Relaxed structures from a DFT study of the reaction Al-O + NH3 → Al-NH2 + H-O of one molecule with one Al-O bond in amorphous Al2O3

They can include metastable forms, forms that only their symmetry keeps from distorting, and reference structures, such as a clean host or a free molecule. Many lattices were held, and may come from another functional. Learned potentials proposed many of the starting structures, and made any amorphous part.

A cell of the film after the reaction (44 Al, 3 H, 1 N and 66 O atoms), relaxed in r2SCAN+rVV10:
114
Lattice="10.3617 -0.0377 0.2703 -0.0327 10.7038 -0.0019 0.276 0.0016 10.5799" pbc="T T T"
Al 5.383 4.978 0.238
O 2.364 9.967 0.512
O 5.166 0.369 0.591
Al 4.819 2.157 0.581
O 3.93 3.902 0.714
Al 4.547 8.027 0.733
O 9.837 9.776 0.732
Al 7.859 5.967 0.847
Al 1.88 7.436 0.761
O 9.531 5.305 0.919
O 5.013 6.437 1.195
O 6.836 4.498 1.27
O 1.947 5.823 1.517
O 7.455 0.672 1.614
Al 2.219 4.021 1.743
O 0.37 7.701 1.699
O 10.062 1.396 1.804
O 5.574 8.754 2.037
O 2.406 2.021 2.064
Al 0.205 5.876 2.069
Al 5.957 10.518 2.143
O 3.021 8.242 2.184
Al 2.719 10.034 2.165
O 5.343 2.45 2.313
O 7.612 6.883 2.413
Al 10.143 9.249 2.417
Al 0.929 1.377 2.744
Al 8.503 1.484 2.667
O 0.577 4.177 2.716
Al 5.868 6.973 2.711
O 4.1 0.206 2.879
Al 6.56 3.732 2.91
H 4.56 4.983 2.891
O 1.117 10.309 2.869
Al 3.816 2.137 3.183
O 8.325 3.181 3.157
N 5.45 5.212 3.329
O 3.116 3.853 3.435
O 8.987 8.902 3.669
Al 3.212 7.901 3.913
O 6.333 10.572 3.932
O 9.854 6.21 3.968
Al 8.276 7.254 4.109
O 8.894 0.697 4.192
Al 9.789 3.52 4.178
O 4.889 7.525 4.199
O 0.47 2.099 4.3
H 5.271 5.199 4.324
O 2.257 6.559 4.474
Al 4.702 10.597 4.599
O 3.159 9.461 4.74
Al 7.879 9.984 4.7
O 6.383 3.293 4.808
Al 2.716 4.828 4.785
O 4.185 1.655 4.861
O 7.421 5.966 4.884
H 5.067 7.058 5.047
Al 0.549 6.321 5.069
O 7.221 8.416 5.208
Al 9.956 0.815 5.703
Al 7.325 4.521 5.683
Al 4.957 2.971 5.755
O 9.011 3.875 5.807
O 1.206 4.769 5.773
O 0.71 10.211 5.872
O 3.961 4.479 5.969
Al 2.43 9.978 6.242
O 5.143 10.01 6.274
O 8.507 10.57 6.42
O 10.233 7.279 6.495
Al 6.131 8.436 6.565
O 4.995 7.169 6.932
Al 0.273 8.804 6.912
O 2.921 0.764 7.03
O 6.271 4.7 7.084
O 10.428 1.919 7.167
O 5.226 2.26 7.329
Al 4.6 5.529 7.376
O 2.057 8.693 7.39
Al 4.849 0.536 7.534
Al 9.433 3.356 7.456
Al 1.577 4.767 7.518
Al 1.599 1.707 7.743
O 2.76 5.992 7.896
O 7.303 8.492 7.907
O 2.349 3.279 8.049
Al 8.157 10.145 8.116
O 7.91 2.939 8.161
Al 6.159 3.442 8.337
O 6.508 0.248 8.402
O 10.357 4.459 8.571
O 9.721 9.175 8.57
Al 2.569 7.578 8.67
O 4.089 10.244 8.855
O 4.688 4.518 8.954
O 1.258 0.885 9.292
Al 7.182 7.487 9.346
O 8.688 0.471 9.525
Al 3.253 3.559 9.649
Al 7.947 2.042 9.716
O 1.143 7.553 9.733
Al 5.636 10.187 9.709
Al 2.883 0.36 9.831
O 6.908 5.811 9.781
O 3.748 1.885 9.941
O 6.34 2.737 10.018
O 5.971 8.546 10.061
O 3.534 7.585 10.161
Al 10.015 8.438 10.161
O 9.476 2.607 10.382
Al 10.423 4.064 10.406
O 8.593 7.474 10.403
O 1.738 3.81 10.575
Al 10.102 0.785 10.656

A cell of the film with the gas or its products, at a minimum along the reaction's path (44 Al, 3 H, 1 N and 66 O atoms), relaxed in r2SCAN+rVV10:
114
Lattice="10.4533 0.2593 -0.0187 0.2616 10.7563 0.1645 -0.0175 0.165 10.5289" pbc="T T T"
O 3.704 7.877 0.186
Al 1.939 8.169 0.384
O 1.583 9.885 0.388
O 0.416 1.431 0.461
O 4.889 3.94 0.509
Al 0.25 5.651 0.748
O 6.344 7.154 0.72
O 0.595 3.984 0.947
Al 2.051 0.705 0.983
Al 7.431 5.772 1.013
Al 8.289 9.651 1.202
O 2.781 2.423 1.432
O 1.488 6.752 1.352
O 9.422 10.982 1.438
Al 6.918 1.861 1.492
O 9.102 6.22 1.514
Al 4.773 7.442 1.539
O 7.043 10.849 1.991
Al 9.681 1.607 2.248
O 8.342 2.797 2.178
Al 1.526 3.302 2.262
Al 5.025 4.331 2.283
O 4.071 6.027 2.33
O 6.73 4.965 2.426
O 5.645 2.503 2.536
O 4.832 8.841 2.64
O 8.557 8.64 2.71
O 2.205 10.787 2.782
O 0.561 2.13 3.095
Al 2.326 6.318 3.102
Al 9.283 7.011 3.09
Al 5.939 10.148 3.129
O 1.922 4.561 3.345
Al 7.918 4.061 3.441
O 4.365 0.338 3.523
Al 3.374 9.69 3.586
O 9.204 0.698 3.745
O 0.456 6.737 3.673
O 2.477 8.108 3.676
Al 4.632 2.081 4.006
O 4.564 4.037 4.039
Al 8.686 9.906 4.025
O 8.556 5.746 4.117
Al 1.605 1.029 4.206
O 2.862 2.27 4.456
O 7.005 10.05 4.506
Al 0.945 8.062 4.687
O 8.252 3.051 4.855
Al 2.666 3.987 4.951
O 3.084 5.764 5.085
O 9.793 9.004 5.082
O 2.605 10.235 5.16
Al 9.138 1.508 5.37
Al 4.913 5.171 5.424
O 5.588 1.811 5.517
O 0.472 1.353 5.568
O 6.66 4.895 5.684
Al 7.939 6.138 5.74
O 4.997 6.917 6.05
O 7.583 7.784 6.075
Al 6.569 10.982 6.123
O 1.471 7.573 6.248
O 5.231 9.769 6.311
O 8.442 10.907 6.268
Al 3.179 6.981 6.368
Al 7.873 3.718 6.502
O 1.611 3.829 6.547
O 4.152 3.905 6.57
Al 8.743 9.127 6.663
Al 3.506 10.217 6.688
Al 0.512 2.477 6.913
Al 5.943 8.239 6.888
O 9.183 2.533 7.024
O 8.681 5.291 7.121
O 3.519 1.107 7.231
Al 4.981 2.21 7.263
O 3.327 8.512 7.378
H 6.059 5.075 7.564
O 6.15 0.875 7.733
Al 1.376 8.668 7.665
Al 2.865 4.3 7.841
O 10.041 8.796 7.798
O 1.883 10.324 7.837
O 7.378 9.26 7.914
O 7.031 3.259 7.975
O 3.164 6.067 7.984
H 4.759 5.654 8.317
Al 2.358 0.878 8.535
O 0.998 1.963 8.499
N 5.708 5.327 8.484
O 5.355 7.911 8.626
H 6.239 6.135 8.759
Al 8.378 2.434 8.86
O 4.599 2.953 8.868
Al 3.573 7.613 8.941
Al 7.45 10.728 8.927
Al 8.794 5.389 8.965
O 8.823 0.704 9.093
O 8.113 7.159 9.186
O 1.68 7.901 9.237
O 9.527 3.743 9.257
Al 9.725 7.942 9.291
O 2.272 3.859 9.478
Al 6.088 3.792 9.605
O 10.301 6.272 9.568
Al 6.755 8.181 9.628
Al 0.66 3.097 9.944
O 3.115 1.117 10.094
O 7.506 4.897 10.181
O 7.03 2.294 10.274
Al 3.602 2.954 10.376
O 7.101 9.737 10.368
Al 10.353 10.92 10.501
O 9.675 9.124 10.587

A cell of the film with the gas or its products, at a minimum along the reaction's path (44 Al, 3 H, 1 N and 66 O atoms), relaxed in r2SCAN+rVV10:
114
Lattice="10.4533 0.2593 -0.0187 0.2616 10.7563 0.1645 -0.0175 0.165 10.5289" pbc="T T T"
Al 2.02 8.21 0.293
O 1.611 9.912 0.334
O 0.446 1.443 0.416
O 5.039 3.657 0.6
Al 0.324 5.648 0.672
O 6.394 7.199 0.658
Al 2.079 0.693 0.931
O 0.694 3.985 0.87
Al 7.474 5.813 0.909
Al 8.323 9.616 1.106
O 1.601 6.741 1.245
O 2.827 2.386 1.376
O 9.159 6.191 1.417
O 9.442 10.976 1.38
Al 7.032 1.831 1.508
Al 4.818 7.552 1.458
O 7.077 10.82 1.918
O 8.454 2.823 2.102
Al 9.762 1.604 2.169
Al 1.582 3.282 2.193
O 4.165 6.052 2.208
Al 5.138 4.305 2.303
O 6.811 4.978 2.324
O 8.576 8.615 2.626
O 4.881 8.874 2.625
O 5.882 2.512 2.684
O 2.238 10.792 2.744
Al 2.402 6.335 3.015
Al 9.319 6.991 3.003
O 0.618 2.135 3.055
Al 5.986 10.176 3.092
O 1.994 4.573 3.226
Al 7.956 4.036 3.372
O 4.415 0.382 3.462
Al 3.428 9.714 3.543
O 0.503 6.745 3.563
O 2.518 8.135 3.565
O 9.213 0.715 3.663
Al 8.714 9.906 3.915
Al 4.702 2.088 4.019
O 4.595 4.053 4.018
O 8.612 5.724 4.036
Al 1.661 1.035 4.174
O 2.911 2.285 4.416
O 7.051 10.072 4.463
Al 0.977 8.092 4.56
O 8.272 3.058 4.815
Al 2.688 4.016 4.836
O 3.098 5.784 4.986
O 9.829 9.019 4.965
O 2.712 10.261 5.129
Al 9.145 1.507 5.291
Al 4.945 5.18 5.438
O 0.479 1.333 5.508
O 5.636 1.817 5.528
O 6.689 4.916 5.626
Al 7.993 6.128 5.654
O 5.013 6.957 5.91
O 7.648 7.778 5.959
O 1.569 7.716 6.118
Al 6.629 10.979 6.112
O 8.494 10.91 6.225
Al 3.213 7.036 6.255
O 5.293 9.763 6.303
O 1.581 3.827 6.409
Al 7.856 3.749 6.461
O 4.172 3.907 6.568
Al 8.808 9.116 6.569
Al 3.575 10.208 6.691
Al 0.505 2.475 6.827
Al 6.023 8.193 6.785
O 9.175 2.543 6.98
O 8.742 5.292 7.034
O 3.585 1.121 7.231
Al 5.032 2.237 7.249
O 3.404 8.499 7.451
Al 1.452 8.671 7.622
O 6.253 0.917 7.722
Al 2.777 4.357 7.679
O 10.102 8.788 7.685
O 3.051 6.08 7.75
O 7.429 9.238 7.815
O 1.933 10.336 7.764
O 7.052 3.365 7.986
O 0.989 1.981 8.423
Al 2.36 0.895 8.474
O 5.56 7.636 8.46
Al 8.447 2.409 8.761
Al 7.543 10.681 8.848
O 4.748 2.993 8.88
Al 8.801 5.422 8.869
Al 3.809 7.419 8.878
O 8.899 0.683 9.008
H 4.442 5.142 9.233
O 8.303 7.182 9.163
O 1.507 7.9 9.223
Al 9.977 7.926 9.223
O 9.496 3.758 9.264
O 2.351 3.805 9.363
O 10.391 6.173 9.486
Al 6.877 8.115 9.49
Al 6.233 3.599 9.672
Al 0.675 3.113 9.877
N 4.167 5.859 9.901
O 3.142 1.104 10.023
O 7.303 5.024 9.979
O 7.199 2.234 10.278
Al 3.664 2.862 10.323
O 7.143 9.696 10.265
H 3.345 5.493 10.382
Al 10.378 10.898 10.447
O 9.719 9.124 10.526
H 4.917 5.885 10.576
O 3.762 8.267 10.618

A cell of the film with the gas or its products, at a minimum along the reaction's path (44 Al, 3 H, 1 N and 66 O atoms), relaxed in r2SCAN+rVV10:
114
Lattice="10.4533 0.2593 -0.0187 0.2616 10.7563 0.1645 -0.0175 0.165 10.5289" pbc="T T T"
Al 2.02 8.115 0.294
O 1.598 9.83 0.438
O 0.404 1.407 0.488
O 4.753 3.91 0.689
Al 0.285 5.634 0.737
O 6.401 7.221 0.706
O 0.6 3.956 0.944
Al 2.026 0.659 1.021
Al 7.47 5.84 1.006
Al 8.257 9.675 1.16
O 1.542 6.73 1.328
O 9.399 10.991 1.436
Al 6.945 1.903 1.51
O 2.754 2.353 1.474
O 9.142 6.229 1.51
Al 4.795 7.46 1.484
O 7.012 10.894 1.932
O 8.39 2.843 2.126
Al 9.709 1.622 2.213
Al 1.526 3.289 2.27
Al 5.027 4.389 2.391
O 6.744 5.009 2.395
O 4.117 6.086 2.378
O 4.792 8.905 2.535
O 5.738 2.552 2.642
O 8.513 8.657 2.673
O 2.14 10.778 2.839
Al 2.324 6.361 3.046
O 0.548 2.154 3.136
Al 9.298 7.06 3.072
Al 5.907 10.198 3.064
O 1.941 4.592 3.305
Al 7.954 4.098 3.375
O 4.338 0.379 3.486
O 0.478 6.773 3.639
Al 3.367 9.712 3.599
O 9.171 0.728 3.693
O 2.505 8.12 3.666
Al 4.628 2.095 4.043
Al 8.648 9.936 3.978
O 4.528 4.044 4.105
O 8.581 5.774 4.089
Al 1.596 1.028 4.25
O 2.842 2.284 4.486
O 6.959 10.088 4.454
Al 0.96 8.112 4.649
O 8.3 3.091 4.787
Al 2.603 4.007 4.916
O 9.79 9.026 4.994
O 3.07 5.735 5.16
O 2.657 10.245 5.206
Al 9.111 1.517 5.302
Al 4.884 5.166 5.502
O 0.421 1.329 5.593
O 5.562 1.832 5.559
O 6.656 4.93 5.624
Al 7.931 6.176 5.694
Al 6.32 0.255 5.951
O 7.592 7.823 5.991
O 4.979 6.915 6.12
O 1.504 7.672 6.207
O 8.445 10.921 6.172
O 5.246 9.798 6.34
Al 7.898 3.772 6.381
Al 3.138 6.994 6.404
O 1.536 3.788 6.518
Al 8.789 9.152 6.594
O 4.164 3.903 6.716
Al 6.007 8.274 6.842
Al 3.524 10.162 6.777
Al 0.422 2.447 6.936
O 9.06 2.541 7.03
O 8.669 5.312 7.082
O 3.564 1.078 7.318
Al 4.975 2.221 7.351
O 3.354 8.42 7.559
O 6.315 1.016 7.739
Al 1.423 8.635 7.715
O 10.056 8.819 7.713
O 6.892 3.472 7.843
Al 2.722 4.31 7.814
O 7.452 9.326 7.822
O 1.918 10.301 7.839
H 6.454 4.355 7.946
O 2.942 6.041 7.947
H 4.924 5.196 7.976
O 0.93 1.917 8.503
O 5.555 7.991 8.549
Al 2.332 0.866 8.555
H 6.135 6.056 8.608
Al 8.273 2.47 8.895
Al 8.807 5.438 8.949
N 5.332 5.487 8.863
Al 4.034 7.159 8.894
Al 7.526 10.719 8.881
O 4.698 2.877 9.03
O 8.82 0.769 9.127
O 8.233 7.199 9.142
O 9.466 3.742 9.244
O 1.304 7.921 9.309
Al 9.911 7.959 9.264
O 2.257 3.769 9.456
O 10.322 6.187 9.567
Al 6.89 8.198 9.599
Al 0.607 3.068 9.946
Al 5.926 3.937 9.882
O 3.066 1.08 10.12
O 7.456 4.98 10.15
O 7.016 2.446 10.294
O 7.077 9.787 10.314
Al 3.558 2.885 10.418
Al 10.349 10.877 10.517
O 3.725 7.853 10.568
O 9.588 9.158 10.554

A cell of the film after the reaction (44 Al, 3 H, 1 N and 66 O atoms), relaxed in r2SCAN+rVV10:
114
Lattice="10.4533 0.2593 -0.0187 0.2616 10.7563 0.1645 -0.0175 0.165 10.5289" pbc="T T T"
Al 2.024 8.144 0.295
O 0.419 1.411 0.526
O 1.585 9.847 0.459
O 6.431 7.227 0.735
O 4.81 3.801 0.824
Al 0.277 5.648 0.758
Al 2.034 0.659 1.049
O 0.626 3.973 0.954
Al 7.506 5.834 1.077
O 9.063 0.292 1.229
Al 8.271 9.632 1.181
O 1.554 6.75 1.308
Al 7.1 1.737 1.444
O 2.756 2.347 1.505
O 9.164 6.281 1.527
Al 4.829 7.559 1.468
O 6.98 10.803 1.909
O 8.458 2.78 2.037
Al 9.775 1.608 2.216
Al 1.535 3.308 2.285
Al 4.953 4.624 2.386
O 6.721 4.985 2.427
O 4.089 6.201 2.354
O 4.782 8.947 2.575
O 8.563 8.694 2.702
O 6.115 2.429 2.854
O 2.129 10.785 2.867
Al 2.276 6.428 3.008
Al 9.3 7.076 3.119
Al 5.903 10.229 3.103
O 0.578 2.174 3.17
Al 7.489 3.585 3.292
O 1.986 4.632 3.291
O 4.335 0.45 3.463
O 0.514 6.795 3.619
Al 3.367 9.736 3.623
O 9.217 0.707 3.692
O 2.512 8.144 3.708
O 4.622 4.053 4.047
Al 8.658 9.931 4.03
Al 4.677 2.13 4.074
O 8.551 5.985 4.187
Al 1.631 1.058 4.278
O 2.87 2.336 4.513
O 6.961 10.126 4.476
Al 0.953 8.103 4.679
O 8.235 3.026 4.791
Al 2.514 4.029 4.939
O 9.795 9.016 5.043
O 3.099 5.682 5.223
O 2.706 10.291 5.231
Al 9.13 1.51 5.309
Al 4.891 5.136 5.542
O 0.442 1.339 5.613
O 5.557 1.845 5.604
O 6.648 4.93 5.677
Al 7.901 6.224 5.732
Al 6.339 0.277 5.98
O 4.978 6.912 6.127
O 7.559 7.867 6.074
O 1.525 7.661 6.224
O 8.461 10.914 6.185
Al 7.916 3.8 6.366
Al 3.157 6.987 6.427
O 5.268 9.818 6.374
O 1.537 3.795 6.552
Al 8.784 9.149 6.646
O 4.204 3.896 6.783
Al 3.548 10.18 6.809
Al 5.977 8.272 6.86
Al 0.433 2.444 6.967
O 9.08 2.562 7.025
O 8.657 5.326 7.116
O 3.588 1.089 7.369
Al 5.003 2.235 7.403
O 3.376 8.428 7.57
Al 1.44 8.64 7.724
O 10.078 8.82 7.734
O 6.348 1.029 7.759
Al 2.744 4.316 7.841
O 6.913 3.475 7.856
O 7.483 9.339 7.909
O 1.937 10.307 7.856
H 6.513 4.367 7.956
O 2.957 6.047 7.975
H 4.942 5.175 8.109
O 0.946 1.916 8.535
Al 2.347 0.865 8.589
O 5.571 7.966 8.564
H 6.118 6.038 8.789
Al 8.305 2.474 8.864
Al 4.039 7.165 8.928
Al 7.542 10.747 8.93
Al 8.822 5.437 8.972
N 5.297 5.484 9.015
O 8.862 0.776 9.102
O 4.742 2.859 9.103
O 8.26 7.187 9.164
O 9.49 3.742 9.25
O 1.328 7.924 9.313
Al 9.934 7.953 9.278
O 2.296 3.755 9.482
O 10.349 6.183 9.579
Al 6.935 8.22 9.569
Al 0.625 3.078 9.972
Al 5.964 3.91 9.963
O 3.083 1.062 10.156
O 7.487 4.964 10.212
O 7.055 2.393 10.269
O 7.094 9.784 10.337
Al 3.581 2.856 10.46
Al 10.339 10.889 10.518
O 3.738 7.924 10.575
O 9.611 9.16 10.57

A cell of the film with the gas or its products, at a minimum along the reaction's path (44 Al, 3 H, 1 N and 66 O atoms), relaxed in r2SCAN+rVV10:
114
Lattice="10.3617 -0.0377 0.2703 -0.0327 10.7038 -0.0019 0.276 0.0016 10.5799" pbc="T T T"
O 1.571 3.788 0.049
N 7.308 9.685 0.244
Al 4.935 2.059 0.519
Al 5.416 4.927 0.536
O 2.339 10.009 0.552
O 5.132 0.263 0.7
O 4.009 3.829 0.686
O 9.911 9.713 0.72
Al 1.854 7.374 0.846
H 7.428 10.549 0.834
Al 7.91 5.932 0.91
H 7.267 8.898 0.899
O 9.558 5.249 1.046
Al 4.52 7.841 0.967
O 6.825 4.531 1.611
O 1.964 5.799 1.633
O 5.005 6.282 1.591
Al 2.301 4.019 1.797
O 0.352 7.655 1.795
O 7.327 0.811 1.932
O 10.118 1.232 1.884
O 2.431 2.071 2.177
Al 0.231 5.814 2.182
Al 2.755 10.023 2.185
O 5.342 2.37 2.294
O 7.642 7.055 2.295
O 2.991 8.237 2.259
O 5.519 8.693 2.291
Al 5.816 10.532 2.349
Al 10.198 9.247 2.457
Al 0.991 1.357 2.839
Al 8.633 1.393 2.81
O 0.639 4.129 2.784
Al 6.685 3.382 2.911
O 4.083 0.187 3.016
Al 5.965 6.917 3.003
O 1.179 10.278 2.963
Al 3.851 2.205 3.237
O 8.41 3.074 3.246
O 3.394 3.999 3.361
O 8.976 8.919 3.684
O 9.755 6.104 4.046
Al 8.306 7.263 4.029
Al 3.2 7.841 3.989
O 4.545 6.725 4.119
O 6.315 10.546 4.106
O 8.91 0.638 4.346
Al 9.845 3.545 4.261
O 7.051 5.964 4.341
O 0.461 2.081 4.36
Al 3.489 5.315 4.47
O 6.14 3.497 4.632
O 2.137 6.538 4.578
Al 7.884 9.923 4.821
Al 4.692 10.626 4.767
O 4.156 1.687 4.921
O 3.305 9.338 4.915
Al 0.494 6.24 5.178
O 7.17 8.3 5.247
Al 7.169 4.685 5.487
O 8.8 3.984 5.706
Al 9.993 0.812 5.82
Al 4.883 3.019 5.814
O 3.929 4.542 5.994
O 0.745 4.717 6.048
O 0.834 10.287 6.019
O 10.146 7.436 6.352
Al 2.547 9.922 6.413
O 5.219 10.038 6.411
O 8.587 10.437 6.509
Al 6.089 8.405 6.669
Al 0.291 8.829 6.948
O 6.31 4.825 7.007
O 3.04 0.731 7.174
O 10.44 2.018 7.184
O 4.937 7.246 7.248
O 5.417 2.273 7.308
Al 9.59 3.642 7.316
Al 4.57 5.556 7.415
O 2.06 8.645 7.511
Al 1.612 4.749 7.575
Al 5.009 0.547 7.724
Al 1.631 1.7 7.738
O 2.776 5.97 7.952
O 7.274 8.459 8.02
O 2.396 3.254 8.062
O 8.072 3.189 8.166
Al 8.204 10.108 8.212
Al 6.28 3.557 8.335
O 6.616 0.234 8.565
O 9.744 9.111 8.642
O 10.433 4.503 8.742
Al 2.686 7.532 8.77
O 4.728 4.448 8.864
O 4.264 10.117 8.962
O 1.38 0.879 9.307
O 8.94 0.621 9.402
Al 7.127 7.339 9.392
Al 8.157 2.173 9.605
Al 3.339 3.517 9.636
Al 3.018 0.291 9.807
O 1.209 7.46 9.804
O 3.885 1.833 9.868
Al 5.862 9.956 9.882
O 6.504 2.727 10.037
O 6.894 5.671 10.004
O 5.807 8.196 10.154
Al 10.088 8.298 10.173
O 8.67 7.281 10.296
O 3.53 7.432 10.343
Al 10.523 4.07 10.492
H 8.516 9.683 10.456
Al 10.276 0.804 10.648
O 9.571 2.617 10.557

A cell of the film with the gas or its products, at a minimum along the reaction's path (44 Al, 3 H, 1 N and 66 O atoms), relaxed in r2SCAN+rVV10:
114
Lattice="10.3617 -0.0377 0.2703 -0.0327 10.7038 -0.0019 0.276 0.0016 10.5799" pbc="T T T"
Al 4.845 2.146 0.485
O 2.582 10.063 0.523
O 5.355 0.378 0.625
O 3.943 3.941 0.589
Al 5.411 4.971 0.591
O 10.205 9.755 0.585
Al 1.892 7.432 0.754
O 9.535 5.231 0.918
Al 7.897 5.93 0.942
Al 4.58 7.939 1.014
H 8.073 8.711 1.055
H 7.886 10.32 1.163
O 1.961 5.836 1.496
O 6.83 4.477 1.592
O 5.048 6.355 1.621
Al 2.273 4.057 1.694
O 0.305 7.656 1.692
N 8.09 9.493 1.726
O 10.047 1.298 1.798
O 7.201 1.358 2.09
O 2.385 2.086 2.081
Al 0.232 5.817 2.06
O 5.14 2.481 2.216
O 2.982 8.251 2.188
Al 2.705 10.04 2.191
Al 5.856 0.015 2.327
H 7.296 9.199 2.307
O 7.664 6.992 2.377
O 5.486 8.747 2.42
Al 10.005 9.23 2.418
Al 0.946 1.38 2.738
O 0.667 4.131 2.654
Al 6.74 3.138 2.772
O 4.084 0.229 2.931
Al 8.697 1.53 2.877
O 1.098 10.302 2.853
Al 5.984 6.905 3.091
Al 3.739 2.258 3.206
O 8.506 3.201 3.343
O 3.301 4.038 3.313
Al 3.25 7.867 3.9
O 9.778 5.963 4.004
O 9.153 8.734 3.974
O 4.54 6.711 4.15
Al 8.348 7.156 4.121
O 6.349 10.586 4.072
O 8.953 0.508 4.239
O 0.432 2.078 4.288
Al 9.979 3.699 4.308
Al 3.407 5.33 4.438
O 7.049 5.947 4.426
O 6.182 3.383 4.547
O 2.131 6.638 4.472
Al 4.691 10.628 4.679
O 3.283 9.383 4.785
Al 7.899 9.856 4.836
O 4.107 1.686 4.86
Al 0.54 6.245 5.093
O 7.073 8.291 5.25
Al 7.199 4.563 5.422
Al 9.988 0.764 5.726
Al 4.89 3.014 5.714
O 0.959 4.661 5.738
O 8.851 3.989 5.783
O 3.949 4.54 5.915
O 0.792 10.21 5.914
Al 2.513 9.91 6.292
O 5.15 10.002 6.342
O 10.135 7.284 6.41
O 8.528 10.49 6.49
Al 6.025 8.388 6.677
O 6.31 4.749 6.943
Al 0.316 8.747 6.875
O 2.988 0.716 7.069
O 10.396 1.933 7.134
O 5.35 2.239 7.222
Al 4.568 5.521 7.347
Al 9.445 3.456 7.368
Al 1.587 4.71 7.379
O 4.86 7.261 7.359
O 2.1 8.604 7.383
Al 4.926 0.545 7.596
Al 1.608 1.69 7.653
O 2.743 5.916 7.872
O 2.364 3.238 7.959
O 7.234 8.462 8.026
O 7.958 2.963 8.138
Al 8.181 10.085 8.194
Al 6.208 3.48 8.267
O 6.547 0.225 8.495
O 9.761 9.145 8.538
O 10.388 4.464 8.552
Al 2.82 7.516 8.65
O 4.705 4.417 8.762
O 4.166 10.154 8.866
O 1.324 0.885 9.217
Al 3.294 3.564 9.538
Al 7.177 7.46 9.481
Al 2.934 0.34 9.749
O 8.669 0.4 9.69
Al 8.016 2.051 9.662
O 1.315 7.522 9.696
O 3.83 1.862 9.836
Al 5.667 10.089 9.789
O 6.424 2.779 10.014
O 6.874 5.815 10.075
Al 10.19 8.389 10.09
O 9.567 2.565 10.333
Al 10.486 4.052 10.346
O 3.674 7.503 10.275
O 8.711 7.446 10.376
O 6.08 8.516 10.38
O 1.798 3.802 10.514
Al 10.244 0.765 10.607

A cell of the film with the gas or its products, at a minimum along the reaction's path (44 Al, 3 H, 1 N and 66 O atoms), relaxed in r2SCAN+rVV10:
114
Lattice="10.3617 -0.0377 0.2703 -0.0327 10.7038 -0.0019 0.276 0.0016 10.5799" pbc="T T T"
H 7.636 10.458 0.214
Al 4.969 2.027 0.495
Al 5.411 4.904 0.52
H 7.298 8.911 0.495
O 2.267 10.08 0.557
O 5.238 0.244 0.664
O 4.018 3.789 0.696
Al 7.914 5.927 0.926
Al 1.823 7.397 0.898
Al 4.496 7.82 0.928
O 9.589 5.308 1.096
O 9.669 9.575 1.071
H 8.774 9.985 1.269
O 6.835 4.553 1.606
O 1.99 5.775 1.613
O 5 6.268 1.56
O 10.147 1.3 1.838
Al 2.336 3.997 1.783
O 7.589 0.375 1.86
O 0.458 7.615 2.033
O 2.473 2.054 2.179
Al 0.277 5.782 2.236
O 3.01 8.273 2.237
O 5.542 8.648 2.24
Al 2.771 10.066 2.169
O 5.471 2.313 2.273
O 7.674 7.062 2.313
Al 5.932 10.429 2.287
Al 8.633 1.31 2.807
Al 0.997 1.407 2.838
O 0.665 4.079 2.77
Al 10.278 9.15 2.753
Al 6.681 3.457 2.949
O 4.148 0.176 2.966
Al 5.964 6.931 2.967
O 1.213 10.323 3.01
Al 3.931 2.17 3.198
O 8.369 2.993 3.228
O 3.462 3.978 3.338
O 9.053 8.795 3.914
Al 3.197 7.839 3.969
O 9.727 5.968 4.087
O 4.54 6.72 4.079
Al 8.283 7.179 4.071
O 6.354 10.535 4.08
Al 9.807 3.567 4.238
O 8.945 0.542 4.335
O 7.029 5.882 4.298
O 0.402 2.093 4.352
Al 3.498 5.309 4.44
O 2.128 6.521 4.543
O 6.093 3.495 4.653
Al 4.717 10.613 4.724
O 4.155 1.666 4.897
O 3.304 9.338 4.888
Al 7.884 9.866 4.891
Al 0.496 6.23 5.188
O 7.077 8.246 5.2
Al 7.125 4.671 5.519
O 8.755 3.961 5.692
Al 9.967 0.802 5.837
Al 4.814 3.019 5.816
O 3.863 4.553 5.997
O 0.718 4.7 6.042
O 0.849 10.311 5.998
O 10.16 7.437 6.351
Al 2.563 9.915 6.405
O 5.201 10.052 6.386
Al 6.034 8.387 6.64
O 8.59 10.393 6.571
Al 0.257 8.871 6.92
O 6.255 4.89 7.013
O 3.032 0.736 7.173
O 10.422 2.037 7.177
O 4.833 7.264 7.152
O 5.38 2.322 7.314
Al 9.58 3.669 7.29
Al 4.492 5.597 7.418
O 2.022 8.67 7.519
Al 1.603 4.747 7.558
Al 5.014 0.573 7.702
Al 1.621 1.706 7.698
O 7.239 8.38 7.948
O 2.383 3.254 8.046
O 2.688 6.01 7.995
O 8.043 3.268 8.133
Al 6.245 3.637 8.337
Al 8.19 10.054 8.375
O 6.61 0.287 8.515
O 9.789 9.163 8.645
O 10.428 4.545 8.727
Al 2.516 7.569 8.828
O 4.66 4.475 8.857
O 4.263 10.13 8.947
O 1.378 0.952 9.31
Al 7.083 7.294 9.344
O 9.015 0.762 9.399
Al 8.132 2.254 9.555
Al 3.327 3.498 9.627
Al 3.009 0.297 9.782
Al 5.883 9.93 9.812
O 3.895 1.823 9.869
O 6.831 5.612 9.935
O 1.076 7.642 9.944
O 6.491 2.771 10.024
O 5.76 8.161 10.111
O 8.635 7.147 10.232
Al 9.847 8.398 10.208
O 3.451 7.455 10.34
N 7.717 9.586 10.326
Al 10.535 4.195 10.481
Al 10.296 1.157 10.601
O 9.496 2.8 10.565
O 1.833 3.772 10.619
